Relaxed surfaces of NiGe2 (Cmce)

Miller indices refer to the conventional cell with roughly a = 10.8 Å, b = 5.7 Å, c = 5.7 Å. A slab's termination, or an adsorbate's site, needn't be the most stable one. Unless it was free, the lattice is the bulk crystal's, which may come from another functional.

A (111) slab (24 Ge and 12 Ni atoms), relaxed in r2SCAN with the first 12 atoms held:
36
Lattice="6.1171 0 0 2.6961 7.6512 0 0 0 24.4514" pbc="T T F"
Ge 4.392 2.735 10.829
Ge 5.769 6.597 10.787
Ge 2.279 5.659 11.042
Ni 5.015 0.388 11.319
Ni 6.363 4.214 11.319
Ni 2.45 3.437 12.196
Ni 3.798 7.263 12.196
Ge 6.534 1.992 12.473
Ge 3.044 1.054 12.728
Ge 4.421 4.917 12.686
Ge 7.048 4.778 13.648
Ge 7.882 7.163 13.664
Ge 5.624 2.312 7.104
Ge 7.088 6.128 7.078
Ge 2.048 1.449 7.323
Ni 2.855 7.65 7.731
Ni 1.426 3.747 7.771
Ni 3.697 2.927 8.476
Ni 5.13 6.887 8.479
Ge 3.068 5.37 8.556
Ge 4.355 0.63 8.91
Ge 5.615 4.483 8.866
Ge 0.906 0.508 9.911
Ge 1.731 2.867 9.928
Ge 3.071 3.214 14.625
Ge 4.453 7.022 14.63
Ni 3.695 0.824 15.03
Ge 5.693 2.297 14.977
Ni 5.047 4.675 14.997
Ni 5.956 0.04 15.911
Ni 7.277 3.926 15.923
Ge 1.763 1.557 16.533
Ge 3.155 5.325 16.485
Ge 6.676 6.277 16.58
Ge 4.207 1.064 17.463
Ge 5.321 4.234 17.484

A (112) slab (40 Ge and 20 Ni atoms), relaxed in r2SCAN with the first 20 atoms held:
60
Lattice="6.1171 0 0 -0.7248 11.6485 0 0 0 26.1766" pbc="T T F"
Ge 0.417 1.65 10.824
Ni 2.45 3.107 11.033
Ge 4.461 10.566 11.141
Ni 1.594 7.743 11.704
Ge 4.421 4.345 11.978
Ge 0.971 10.121 12.006
Ni 3.798 6.723 12.28
Ge 0.931 3.901 12.843
Ni 2.942 11.36 12.951
Ge 5.7 1.168 13.16
Ge 3.073 2.138 13.226
Ge -0.377 7.914 13.253
Ge 3.113 8.883 13.318
Ni 5.146 10.34 13.527
Ge 1.765 6.15 13.636
Ni 5.015 3.328 14.198
Ge 4.392 5.706 14.5
Ge 1 11.579 14.473
Ni 1.102 2.308 14.774
Ge 3.627 11.134 15.337
Ge 4.297 1.663 7.239
Ge 0.967 7.44 7.189
Ge 0.647 0.699 7.638
Ni 3.791 3.96 7.762
Ge 4.915 10.03 7.967
Ge -0.323 5.245 8.144
Ge 3.16 6.228 8.173
Ni 2.875 8.709 8.186
Ge 2.294 11.088 8.214
Ge 1.679 3.321 8.563
Ni 5.136 7.66 8.683
Ni 4.942 0.505 9.389
Ge 0.94 8.841 9.54
Ge 4.429 2.858 9.667
Ni 0.336 11.143 9.865
Ni 0.271 4.162 10.446
Ge 3.61 8.339 10.414
Ge 2.299 5.607 10.518
Ge -0.349 6.539 10.71
Ge 2.992 0.674 10.778
Ni 0.231 6.901 15.421
Ge 3.042 3.459 15.739
Ge 2.279 8.292 15.724
Ge -0.299 9.325 15.684
Ge 0.441 4.42 15.866
Ni 2.481 5.888 15.957
Ge 5.243 1.712 16.072
Ni 1.653 10.494 16.534
Ge 1.711 1.164 17.059
Ge 4.433 7.241 17.063
Ni 3.877 9.527 17.101
Ni 3.662 2.316 17.747
Ni 5.746 5.488 17.691
Ge 3.446 4.748 18.118
Ge 1.599 6.507 18.234
Ge -0.276 10.517 18.17
Ni 5.822 1.137 18.252
Ge 3.105 11.531 18.467
Ge 5.717 3.415 18.629
Ge 1.942 9.295 18.797
